Relaxed structures from a DFT study of O at the coincidence interface of Rh(111) with Si-terminated 3C-SiC(111)

They can include metastable forms and reference structures, such as a clean host or a free molecule. Learned potentials proposed many of the starting structures, and made any amorphous part.

A periodic cell (C36ORh84Si36), relaxed in r2SCAN with the first 30 atoms held:
157
Lattice="8.0618 4.6545 0 -8.0618 4.6545 0 0 0 25.4217" pbc="T T T"
Si -5.378 3.107 21.382
Si -0.003 3.106 21.382
Si 5.372 3.107 21.382
Si -2.696 4.651 21.382
Si 2.679 4.651 21.382
Si 8.053 4.651 21.382
Si -5.375 6.2 21.382
Si 0 6.201 21.382
Si 5.374 6.201 21.382
C -4.483 4.653 21.872
C 0.892 4.653 21.872
C 6.267 4.653 21.872
C 0.892 1.55 22.005
C -1.796 3.102 22.023
C 3.579 3.101 22.023
C -1.795 6.204 22.005
C 3.579 6.204 22.005
C 0.892 7.756 22.023
Rh -3.145 2.312 23.864
Rh -0.437 2.327 23.864
Rh 2.23 2.311 23.864
Rh -7.18 4.664 23.864
Rh -4.483 4.653 23.932
Rh -1.805 4.665 23.864
Rh 0.892 4.653 23.932
Rh 3.57 4.665 23.864
Rh 6.267 4.653 23.932
Rh -3.124 6.982 23.864
Rh -0.458 6.966 23.864
Rh 2.251 6.982 23.864
Rh 0.891 1.553 0.591
Rh -5.836 3.869 0.65
Rh -3.124 3.876 0.65
Rh -4.487 6.22 0.649
Rh -1.795 6.208 0.591
Rh 3.579 6.206 0.591
Rh -1.8 1.564 0.651
Rh -0.461 3.869 0.651
Rh 2.249 3.876 0.651
Rh 4.913 3.869 0.652
Rh 0.888 6.218 0.651
Rh -0.437 8.531 0.651
Rh -0.45 0.778 2.814
Rh -4.482 3.105 2.812
Rh -1.799 3.106 2.838
Rh 0.893 3.103 2.814
Rh 3.579 3.098 2.838
Rh -5.826 5.431 2.813
Rh -3.139 5.432 2.813
Rh -0.453 5.431 2.815
Rh 2.237 5.433 2.815
Rh 4.921 5.432 2.814
Rh -1.795 7.757 2.813
Rh 0.897 7.761 2.838
Rh -3.143 2.326 5.011
Rh -0.461 2.332 5.004
Rh 2.23 2.332 5.01
Rh 3.581 4.648 5.004
Rh -7.171 4.663 5.012
Rh -4.482 4.656 5.016
Rh -1.79 4.661 5.01
Rh 0.892 4.656 5.017
Rh 6.267 4.656 5.014
Rh -3.134 6.982 5.012
Rh -0.444 6.99 5.004
Rh 2.237 6.977 5.01
Rh -1.794 1.559 7.198
Rh 0.872 1.564 7.197
Rh -5.825 3.893 7.192
Rh -3.148 3.878 7.191
Rh -0.459 3.894 7.2
Rh 2.23 3.871 7.199
Rh 4.92 3.882 7.198
Rh -4.474 6.204 7.192
Rh -1.776 6.222 7.197
Rh 0.906 6.211 7.199
Rh 3.582 6.187 7.197
Rh -0.449 8.535 7.198
Rh -0.483 0.766 9.4
Rh -4.497 2.935 9.363
Rh -1.788 3.102 9.38
Rh 0.874 3.14 9.405
Rh 3.579 3.115 9.379
Rh -0.413 5.432 9.405
Rh 2.216 5.402 9.406
Rh 4.951 5.413 9.4
Rh -5.968 5.532 9.364
Rh -2.981 5.506 9.364
Rh -1.79 7.795 9.399
Rh 0.886 7.757 9.38
O -4.482 4.66 10.274
Rh -3.122 2.304 11.609
Rh 2.237 2.332 11.606
Rh -0.445 2.354 11.588
Rh -7.202 4.659 11.608
Rh -1.794 4.659 11.605
Rh 3.56 4.653 11.589
Rh -3.122 7.015 11.609
Rh -0.436 6.972 11.59
Rh 2.238 6.987 11.604
Rh 0.893 4.659 11.711
Rh 6.267 4.658 11.676
Rh -4.482 4.659 12.223
Si -2.717 1.597 13.816
Si -0.032 3.053 13.808
Si -8.013 4.652 13.817
Si 2.739 4.654 13.807
Si -0.033 6.253 13.807
Si -2.719 7.711 13.818
Si 2.642 1.617 13.862
Si -2.614 4.655 13.861
Si 2.646 7.689 13.862
C -4.483 4.653 14.427
C 0.891 4.654 14.356
C 6.266 4.653 14.367
C 0.882 1.552 14.523
C -1.789 3.096 14.522
C 3.58 3.111 14.523
C -1.79 6.212 14.523
C 3.582 6.196 14.523
C 0.883 7.753 14.522
Si -4.483 4.654 16.335
Si 0.892 4.653 16.322
Si 6.266 4.653 16.328
Si 0.888 1.55 16.384
Si -1.794 3.1 16.384
Si 3.58 3.105 16.384
Si -1.794 6.208 16.384
Si 3.58 6.202 16.384
Si 0.889 7.756 16.384
C -0.907 1.539 16.982
C -3.593 3.112 16.979
C 1.78 3.113 16.977
C -6.263 4.653 16.98
C -0.887 4.654 16.977
C 4.488 4.653 16.982
C -3.593 6.195 16.98
C 1.781 6.193 16.977
C -0.907 7.768 16.982
Si -0.904 1.542 18.87
Si -3.591 3.109 18.869
Si 1.782 3.109 18.868
Si -6.266 4.653 18.869
Si -0.89 4.653 18.868
Si 4.484 4.653 18.87
Si -3.591 6.197 18.869
Si 1.783 6.196 18.868
Si -0.905 7.764 18.87
C -2.698 1.563 19.481
C 2.676 1.563 19.479
C -0.012 3.09 19.48
C -8.052 4.652 19.481
C -2.677 4.652 19.48
C 2.698 4.652 19.48
C -0.01 6.217 19.48
C -2.699 7.744 19.481
C 2.675 7.744 19.479

A periodic cell (C36ORh84Si36), relaxed in r2SCAN with the first 30 atoms held:
157
Lattice="8.0618 4.6545 0 -8.0618 4.6545 0 0 0 25.4217" pbc="T T T"
Si -5.378 3.107 21.382
Si -0.003 3.106 21.382
Si 5.372 3.107 21.382
Si -2.696 4.651 21.382
Si 2.679 4.651 21.382
Si 8.053 4.651 21.382
Si -5.375 6.2 21.382
Si 0 6.201 21.382
Si 5.374 6.201 21.382
C -4.483 4.653 21.872
C 0.892 4.653 21.872
C 6.267 4.653 21.872
C 0.892 1.55 22.005
C -1.796 3.102 22.023
C 3.579 3.101 22.023
C -1.795 6.204 22.005
C 3.579 6.204 22.005
C 0.892 7.756 22.023
Rh -3.145 2.312 23.864
Rh -0.437 2.327 23.864
Rh 2.23 2.311 23.864
Rh -7.18 4.664 23.864
Rh -4.483 4.653 23.932
Rh -1.805 4.665 23.864
Rh 0.892 4.653 23.932
Rh 3.57 4.665 23.864
Rh 6.267 4.653 23.932
Rh -3.124 6.982 23.864
Rh -0.458 6.966 23.864
Rh 2.251 6.982 23.864
Rh 0.882 1.536 0.59
Rh -5.846 3.852 0.65
Rh -0.472 3.852 0.649
Rh 4.902 3.852 0.649
Rh -1.805 6.191 0.59
Rh 3.569 6.191 0.59
Rh -1.811 1.549 0.651
Rh -3.135 3.86 0.651
Rh 2.24 3.859 0.65
Rh -4.497 6.202 0.651
Rh 0.877 6.203 0.651
Rh -0.447 8.514 0.65
Rh -0.472 0.748 2.81
Rh -4.503 3.071 2.81
Rh -1.815 3.073 2.841
Rh 0.872 3.071 2.811
Rh 3.559 3.07 2.84
Rh -5.848 5.4 2.812
Rh -3.157 5.401 2.814
Rh -0.473 5.401 2.811
Rh 2.217 5.4 2.812
Rh 4.901 5.399 2.812
Rh -1.815 7.727 2.81
Rh 0.871 7.725 2.842
Rh -3.17 2.284 5.008
Rh -0.484 2.283 5.008
Rh 2.203 2.283 5.01
Rh -7.199 4.613 5.008
Rh -4.512 4.61 5.009
Rh -1.822 4.613 5.012
Rh 0.863 4.608 5.01
Rh 3.552 4.607 5.007
Rh 6.234 4.61 5.011
Rh -3.167 6.935 5.012
Rh -0.481 6.94 5.006
Rh 2.206 6.934 5.009
Rh -1.825 1.49 7.193
Rh 0.847 1.5 7.206
Rh -5.874 3.828 7.183
Rh -3.175 3.819 7.187
Rh -0.494 3.829 7.201
Rh 2.19 3.806 7.194
Rh 4.881 3.825 7.205
Rh -4.51 6.146 7.193
Rh 0.857 6.142 7.192
Rh 3.543 6.136 7.197
Rh -1.827 6.153 7.213
Rh -0.504 8.472 7.191
Rh -4.534 3.021 9.329
Rh 0.83 7.686 9.347
Rh -0.507 0.696 9.382
Rh -1.839 3.033 9.369
Rh 0.837 3.041 9.408
Rh 3.534 3.026 9.379
Rh -3.192 5.349 9.386
Rh 2.187 5.321 9.357
Rh -5.869 5.362 9.361
Rh -0.485 5.354 9.396
Rh 4.89 5.353 9.392
Rh -1.855 7.699 9.409
Rh -3.182 2.227 11.542
Rh -7.254 4.58 11.539
Rh -4.555 4.55 11.468
Rh 2.154 6.868 11.478
Rh 2.209 2.219 11.598
Rh -0.504 2.264 11.583
Rh -1.893 4.586 11.595
Rh 3.497 4.573 11.578
Rh -3.186 6.916 11.613
Rh -0.492 6.887 11.58
Rh 0.828 4.561 11.688
Rh 6.208 4.577 11.708
O -4.822 4.068 13.479
Si 2.438 7.327 13.685
Si -2.707 1.657 13.79
Si -0.016 3.078 13.78
Si 5.386 3.125 13.802
Si -7.964 4.691 13.791
Si 2.766 4.659 13.816
Si -0.038 6.279 13.816
Si 2.731 1.785 13.851
Si -2.511 4.811 13.852
C 0.909 4.679 14.353
C 6.31 4.726 14.351
C 0.943 1.59 14.498
C -1.784 3.166 14.498
C -4.291 4.985 14.462
C 3.595 6.187 14.531
C 0.871 7.76 14.532
C 3.642 3.216 14.556
C -1.727 6.315 14.556
Si 0.907 4.678 16.32
Si 6.291 4.694 16.322
Si 0.918 1.581 16.367
Si -1.78 3.14 16.367
Si 3.612 3.153 16.402
Si -4.456 4.698 16.351
Si 3.594 6.233 16.384
Si -1.766 6.258 16.402
Si 0.91 7.782 16.385
C -0.882 1.579 16.966
C -3.576 3.139 16.976
C 1.803 3.142 16.975
C -6.246 4.681 16.976
C -0.872 4.687 16.975
C 4.516 4.696 16.994
C -3.566 6.239 16.995
C 1.796 6.218 16.976
C -0.883 7.813 16.994
Si -0.89 1.565 18.863
Si -3.579 3.126 18.867
Si 1.795 3.127 18.867
Si -6.256 4.672 18.867
Si -0.88 4.672 18.866
Si 4.501 4.677 18.876
Si -3.576 6.221 18.877
Si 1.793 6.213 18.867
Si -0.892 7.79 18.876
C 0.021 0.02 19.483
C -2.684 1.583 19.483
C 2.687 1.579 19.48
C -5.377 3.105 19.478
C -0.001 3.108 19.478
C 5.375 3.11 19.487
C -2.667 4.669 19.48
C 2.709 4.668 19.48
C -0.001 6.235 19.48

A periodic cell (C36ORh84Si36), relaxed in r2SCAN with the first 30 atoms held:
157
Lattice="8.0618 4.6545 0 -8.0618 4.6545 0 0 0 25.4217" pbc="T T T"
Si -5.378 3.107 21.382
Si -0.003 3.106 21.382
Si 5.372 3.107 21.382
Si -2.696 4.651 21.382
Si 2.679 4.651 21.382
Si 8.053 4.651 21.382
Si -5.375 6.2 21.382
Si 0 6.201 21.382
Si 5.374 6.201 21.382
C -4.483 4.653 21.872
C 0.892 4.653 21.872
C 6.267 4.653 21.872
C 0.892 1.55 22.005
C -1.796 3.102 22.023
C 3.579 3.101 22.023
C -1.795 6.204 22.005
C 3.579 6.204 22.005
C 0.892 7.756 22.023
Rh -3.145 2.312 23.864
Rh -0.437 2.327 23.864
Rh 2.23 2.311 23.864
Rh -7.18 4.664 23.864
Rh -4.483 4.653 23.932
Rh -1.805 4.665 23.864
Rh 0.892 4.653 23.932
Rh 3.57 4.665 23.864
Rh 6.267 4.653 23.932
Rh -3.124 6.982 23.864
Rh -0.458 6.966 23.864
Rh 2.251 6.982 23.864
Rh 0.891 1.529 0.593
Rh -1.796 6.183 0.593
Rh 3.579 6.184 0.594
Rh -1.8 1.539 0.657
Rh -5.836 3.843 0.653
Rh -0.462 3.844 0.653
Rh 4.913 3.844 0.655
Rh -3.125 3.851 0.653
Rh 2.249 3.852 0.656
Rh -4.488 6.195 0.656
Rh 0.887 6.195 0.655
Rh -0.438 8.505 0.654
Rh -0.45 0.73 2.819
Rh -4.483 3.053 2.818
Rh -1.796 3.055 2.848
Rh 0.892 3.055 2.818
Rh 3.578 3.054 2.848
Rh -5.828 5.384 2.818
Rh -3.138 5.384 2.819
Rh -0.456 5.384 2.819
Rh 2.237 5.384 2.821
Rh 4.923 5.383 2.821
Rh -1.795 7.71 2.82
Rh 0.892 7.708 2.848
Rh -3.141 2.259 5.024
Rh -0.448 2.257 5.015
Rh 2.233 2.26 5.023
Rh -7.167 4.587 5.019
Rh -4.484 4.581 5.015
Rh -1.796 4.587 5.02
Rh 0.892 4.587 5.02
Rh 3.582 4.588 5.019
Rh 6.268 4.586 5.027
Rh -3.14 6.911 5.021
Rh -0.456 6.917 5.019
Rh 2.236 6.91 5.025
Rh -1.791 1.459 7.212
Rh 0.886 1.46 7.227
Rh -5.829 3.795 7.21
Rh -3.142 3.785 7.208
Rh -0.457 3.796 7.197
Rh 2.228 3.785 7.204
Rh 4.921 3.8 7.205
Rh -4.474 6.109 7.198
Rh -1.795 6.121 7.226
Rh 0.897 6.119 7.203
Rh 3.579 6.121 7.234
Rh -0.46 8.44 7.215
Rh 3.579 2.974 9.343
Rh -0.457 0.652 9.411
Rh -4.501 3.005 9.428
Rh -1.796 2.991 9.373
Rh 0.879 3.004 9.393
Rh -5.813 5.303 9.384
Rh -3.143 5.299 9.392
Rh -0.446 5.324 9.376
Rh 2.234 5.313 9.395
Rh 4.926 5.316 9.41
Rh 0.897 7.637 9.389
Rh -1.797 7.663 9.418
Rh 2.245 2.163 11.531
Rh 3.607 4.46 11.491
Rh -3.11 2.188 11.573
Rh -0.44 2.225 11.593
Rh -7.175 4.535 11.592
Rh -1.815 4.533 11.585
Rh 0.875 4.507 11.614
Rh -0.436 6.834 11.581
Rh -3.115 6.859 11.582
Rh -4.48 4.513 11.7
Rh 6.288 4.528 11.732
Rh 2.235 6.828 11.714
O 3.447 4.1 13.573
Si 2.41 5.353 13.624
Si 0.022 0.088 13.796
Si 2.655 1.577 13.77
Si -2.75 1.666 13.834
Si -0.013 3.145 13.778
Si -5.423 3.237 13.828
Si -2.628 4.696 13.806
Si -0.061 6.335 13.837
Si -2.586 7.649 13.789
C 6.236 4.696 14.346
C 3.714 2.978 14.44
C -4.464 4.742 14.398
C 0.843 4.774 14.42
C 0.895 1.626 14.488
C -1.78 3.149 14.505
C -1.758 6.203 14.549
C 0.864 7.858 14.522
C 3.56 6.449 14.569
Si 3.584 3.159 16.339
Si -4.476 4.703 16.337
Si 0.891 4.711 16.338
Si 6.259 4.693 16.311
Si 0.895 1.601 16.357
Si -1.789 3.147 16.375
Si -1.788 6.237 16.395
Si 3.567 6.287 16.392
Si 0.883 7.817 16.382
C 4.475 4.711 16.948
C -0.903 1.576 16.962
C -3.581 3.169 16.996
C 1.79 3.16 16.954
C -6.261 4.705 16.975
C -0.885 4.689 16.995
C -3.594 6.25 16.965
C 1.773 6.253 16.988
C -0.914 7.81 16.978
Si -0.903 1.566 18.859
Si -3.586 3.142 18.875
Si 1.787 3.136 18.855
Si -6.266 4.683 18.866
Si -0.891 4.677 18.875
Si 4.478 4.683 18.854
Si -3.593 6.231 18.863
Si 1.78 6.23 18.872
Si -0.907 7.791 18.868
C 0.01 0.021 19.478
C -2.697 1.585 19.475
C 2.677 1.589 19.478
C -5.385 3.117 19.481
C -0.009 3.109 19.475
C 5.359 3.119 19.475
C -2.677 4.683 19.484
C 2.696 4.678 19.474
C -0.013 6.242 19.483

A periodic cell (C36ORh83Si36), relaxed in r2SCAN with the first 30 atoms held:
156
Lattice="8.0618 4.6545 0 -8.0618 4.6545 0 0 0 25.4217" pbc="T T T"
Si -5.378 3.107 21.382
Si -0.003 3.106 21.382
Si 5.372 3.107 21.382
Si -2.696 4.651 21.382
Si 2.679 4.651 21.382
Si 8.053 4.651 21.382
Si -5.375 6.2 21.382
Si 0 6.201 21.382
Si 5.374 6.201 21.382
C -4.483 4.653 21.872
C 0.892 4.653 21.872
C 6.267 4.653 21.872
C 0.892 1.55 22.005
C -1.796 3.102 22.023
C 3.579 3.101 22.023
C -1.795 6.204 22.005
C 3.579 6.204 22.005
C 0.892 7.756 22.023
Rh -3.145 2.312 23.864
Rh -0.437 2.327 23.864
Rh 2.23 2.311 23.864
Rh -7.18 4.664 23.864
Rh -4.483 4.653 23.932
Rh -1.805 4.665 23.864
Rh 0.892 4.653 23.932
Rh 3.57 4.665 23.864
Rh 6.267 4.653 23.932
Rh -3.124 6.982 23.864
Rh -0.458 6.966 23.864
Rh 2.251 6.982 23.864
Rh 0.893 1.554 0.599
Rh -1.794 6.208 0.599
Rh 3.58 6.208 0.597
Rh -1.797 1.565 0.662
Rh -5.835 3.871 0.661
Rh -3.124 3.878 0.66
Rh -0.461 3.87 0.661
Rh 2.251 3.875 0.661
Rh 4.915 3.867 0.661
Rh -4.485 6.219 0.661
Rh 0.889 6.219 0.662
Rh -0.435 8.532 0.662
Rh -0.454 0.776 2.84
Rh -4.479 3.099 2.822
Rh 0.896 3.103 2.827
Rh -5.824 5.433 2.83
Rh -3.134 5.433 2.829
Rh -0.444 5.429 2.84
Rh 2.241 5.435 2.829
Rh 4.924 5.435 2.828
Rh -1.792 7.757 2.827
Rh -1.793 3.105 2.86
Rh 3.582 3.107 2.86
Rh 0.896 7.759 2.86
Rh -3.139 2.341 5.035
Rh -0.447 2.339 5.035
Rh 2.238 2.338 5.033
Rh -7.157 4.668 5.038
Rh -4.478 4.669 5.044
Rh -1.794 4.668 5.039
Rh 0.894 4.666 5.034
Rh 3.585 4.661 5.038
Rh 6.272 4.667 5.033
Rh -3.133 6.989 5.03
Rh -0.449 6.997 5.035
Rh 2.243 6.992 5.034
Rh -1.785 1.559 7.234
Rh 0.883 1.58 7.24
Rh -5.819 3.887 7.226
Rh -3.143 3.875 7.227
Rh -0.451 3.906 7.23
Rh 2.226 3.905 7.234
Rh 4.935 3.917 7.232
Rh -1.773 6.235 7.242
Rh 0.909 6.215 7.237
Rh -4.469 6.27 7.194
Rh -0.448 8.545 7.227
Rh 3.582 6.198 7.252
O 3.616 2.137 9.109
Rh -0.437 0.734 9.424
Rh -4.484 3.093 9.433
Rh -1.795 3.106 9.392
Rh 0.874 3.129 9.418
Rh -0.44 5.406 9.429
Rh 2.242 5.402 9.434
Rh 4.946 5.439 9.421
Rh -1.791 7.791 9.423
Rh 0.909 7.763 9.393
Rh -5.841 5.431 9.463
Rh -3.095 5.403 9.479
Rh 3.565 4.587 11.536
Rh -3.121 2.323 11.596
Rh -0.441 2.336 11.588
Rh 2.299 2.348 11.596
Rh -7.191 4.65 11.597
Rh -1.781 4.64 11.598
Rh -0.428 6.959 11.584
Rh 2.253 7.004 11.588
Rh -3.165 7.052 11.58
Rh 0.922 4.656 11.742
Rh 6.262 4.657 11.714
Rh -4.47 4.669 11.865
Si -2.719 1.593 13.802
Si 2.636 1.599 13.799
Si -0.038 3.052 13.801
Si -8.018 4.649 13.805
Si -2.637 4.646 13.809
Si 2.731 4.655 13.778
Si -0.037 6.247 13.8
Si -2.717 7.702 13.793
Si 2.647 7.703 13.806
C -4.491 4.651 14.343
C 0.887 4.65 14.347
C 6.261 4.647 14.352
C 0.883 1.547 14.501
C -1.799 3.096 14.505
C 3.574 3.102 14.487
C -1.801 6.202 14.496
C 3.574 6.197 14.489
C 0.885 7.751 14.504
Si 6.263 4.65 16.314
Si -4.487 4.652 16.311
Si 0.889 4.651 16.312
Si 0.887 1.548 16.364
Si -1.798 3.098 16.367
Si 3.575 3.102 16.357
Si -1.798 6.203 16.361
Si 3.575 6.2 16.357
Si 0.888 7.752 16.366
C -0.909 1.537 16.967
C -3.598 3.109 16.96
C 1.779 3.11 16.963
C -6.265 4.651 16.963
C -0.89 4.652 16.964
C 4.483 4.651 16.963
C -3.597 6.193 16.959
C 1.779 6.191 16.964
C -0.909 7.763 16.966
Si -0.906 1.541 18.86
Si -3.595 3.108 18.858
Si 1.782 3.108 18.859
Si -6.267 4.652 18.859
Si -0.893 4.652 18.859
Si 4.481 4.652 18.858
Si -3.594 6.196 18.857
Si 1.782 6.195 18.859
Si -0.906 7.762 18.86
C -2.7 1.562 19.473
C 2.675 1.561 19.473
C -0.013 3.088 19.474
C -8.053 4.651 19.474
C -2.679 4.651 19.472
C 2.696 4.651 19.474
C -0.012 6.216 19.474
C -2.701 7.743 19.473
C 2.673 7.743 19.474

A periodic cell (C36ORh83Si36), relaxed in r2SCAN with the first 30 atoms held:
156
Lattice="8.0618 4.6545 0 -8.0618 4.6545 0 0 0 25.4217" pbc="T T T"
Si -5.378 3.107 21.382
Si -0.003 3.106 21.382
Si 5.372 3.107 21.382
Si -2.696 4.651 21.382
Si 2.679 4.651 21.382
Si 8.053 4.651 21.382
Si -5.375 6.2 21.382
Si 0 6.201 21.382
Si 5.374 6.201 21.382
C -4.483 4.653 21.872
C 0.892 4.653 21.872
C 6.267 4.653 21.872
C 0.892 1.55 22.005
C -1.796 3.102 22.023
C 3.579 3.101 22.023
C -1.795 6.204 22.005
C 3.579 6.204 22.005
C 0.892 7.756 22.023
Rh -3.145 2.312 23.864
Rh -0.437 2.327 23.864
Rh 2.23 2.311 23.864
Rh -7.18 4.664 23.864
Rh -4.483 4.653 23.932
Rh -1.805 4.665 23.864
Rh 0.892 4.653 23.932
Rh 3.57 4.665 23.864
Rh 6.267 4.653 23.932
Rh -3.124 6.982 23.864
Rh -0.458 6.966 23.864
Rh 2.251 6.982 23.864
Rh 0.899 1.555 0.594
Rh -1.788 6.209 0.595
Rh 3.586 6.208 0.596
Rh -1.793 1.566 0.657
Rh -5.829 3.871 0.658
Rh -3.117 3.878 0.658
Rh -0.454 3.871 0.659
Rh 2.257 3.877 0.656
Rh 4.92 3.87 0.659
Rh -4.48 6.221 0.657
Rh 0.895 6.222 0.657
Rh -0.43 8.534 0.658
Rh -0.439 0.783 2.826
Rh -4.469 3.106 2.823
Rh 0.906 3.109 2.824
Rh -5.814 5.439 2.822
Rh -3.122 5.437 2.825
Rh -0.439 5.437 2.825
Rh 2.251 5.437 2.823
Rh 4.936 5.436 2.824
Rh -1.779 7.762 2.822
Rh -1.782 3.109 2.853
Rh 3.594 3.108 2.853
Rh 0.908 7.763 2.854
Rh -3.118 2.335 5.024
Rh -0.431 2.333 5.026
Rh 2.254 2.339 5.029
Rh -7.149 4.667 5.024
Rh -4.461 4.663 5.018
Rh -1.767 4.664 5.034
Rh 0.914 4.663 5.029
Rh 3.6 4.664 5.023
Rh 6.285 4.66 5.037
Rh -3.118 6.988 5.025
Rh -0.431 6.994 5.025
Rh 2.255 6.99 5.035
Rh -1.755 1.563 7.217
Rh 0.918 1.567 7.235
Rh -5.803 3.887 7.196
Rh -3.117 3.884 7.203
Rh -0.417 3.899 7.226
Rh 2.255 3.88 7.227
Rh 4.948 3.9 7.218
Rh -4.445 6.224 7.205
Rh -1.761 6.222 7.233
Rh 0.925 6.212 7.225
Rh 3.608 6.203 7.227
Rh -0.426 8.542 7.228
Rh -5.774 5.454 9.344
Rh -0.419 0.793 9.431
Rh -4.461 3.117 9.373
Rh -1.763 3.128 9.37
Rh 3.588 3.119 9.412
Rh -0.405 5.446 9.429
Rh 2.254 5.421 9.427
Rh 4.981 5.445 9.407
Rh -3.108 5.451 9.376
Rh -1.767 7.794 9.411
Rh 0.928 7.791 9.402
Rh 0.944 3.118 9.466
Rh -4.421 4.648 11.518
Rh -3.103 2.337 11.586
Rh -0.442 2.388 11.566
Rh -7.109 4.734 11.615
Rh -1.8 4.663 11.598
Rh 3.593 4.693 11.562
Rh -3.099 7.03 11.561
Rh -0.409 7.008 11.594
Rh 2.285 7.015 11.59
Rh 0.922 4.69 11.726
Rh 6.316 4.667 11.736
O 2.463 1.494 12.269
Si -2.739 1.592 13.803
Si -0.064 3.06 13.803
Si -8.036 4.646 13.802
Si -2.672 4.648 13.814
Si 2.718 4.656 13.777
Si -0.056 6.251 13.801
Si -2.733 7.704 13.791
Si 2.643 7.709 13.824
Si 2.626 1.541 13.919
C 0.871 4.653 14.334
C -4.502 4.634 14.428
C 6.242 4.647 14.352
C 0.86 1.553 14.512
C -1.82 3.097 14.508
C 3.544 3.081 14.464
C -1.818 6.201 14.501
C 3.561 6.193 14.504
C 0.871 7.752 14.504
Si -4.492 4.636 16.345
Si 0.88 4.65 16.309
Si 6.252 4.647 16.317
Si 0.865 1.546 16.375
Si -1.813 3.096 16.372
Si 3.564 3.094 16.352
Si -1.811 6.201 16.366
Si 3.566 6.197 16.368
Si 0.876 7.754 16.37
C -0.924 1.534 16.974
C -3.604 3.097 16.986
C 1.768 3.108 16.96
C -6.281 4.65 16.979
C -0.899 4.649 16.963
C 4.472 4.642 16.96
C -3.606 6.192 16.973
C 1.768 6.189 16.965
C -0.92 7.762 16.968
Si -0.914 1.538 18.866
Si -3.598 3.101 18.869
Si 1.776 3.106 18.859
Si 4.475 4.647 18.86
Si -6.277 4.65 18.866
Si -0.898 4.651 18.86
Si -3.598 6.197 18.863
Si 1.775 6.194 18.86
Si -0.913 7.761 18.863
C 2.669 1.561 19.476
C -0.019 3.087 19.474
C -2.683 4.649 19.475
C 2.69 4.649 19.474
C -0.017 6.215 19.475
C 5.356 6.21 19.479
C -2.706 7.742 19.478
C 2.667 7.741 19.478
C 0.001 9.304 19.479
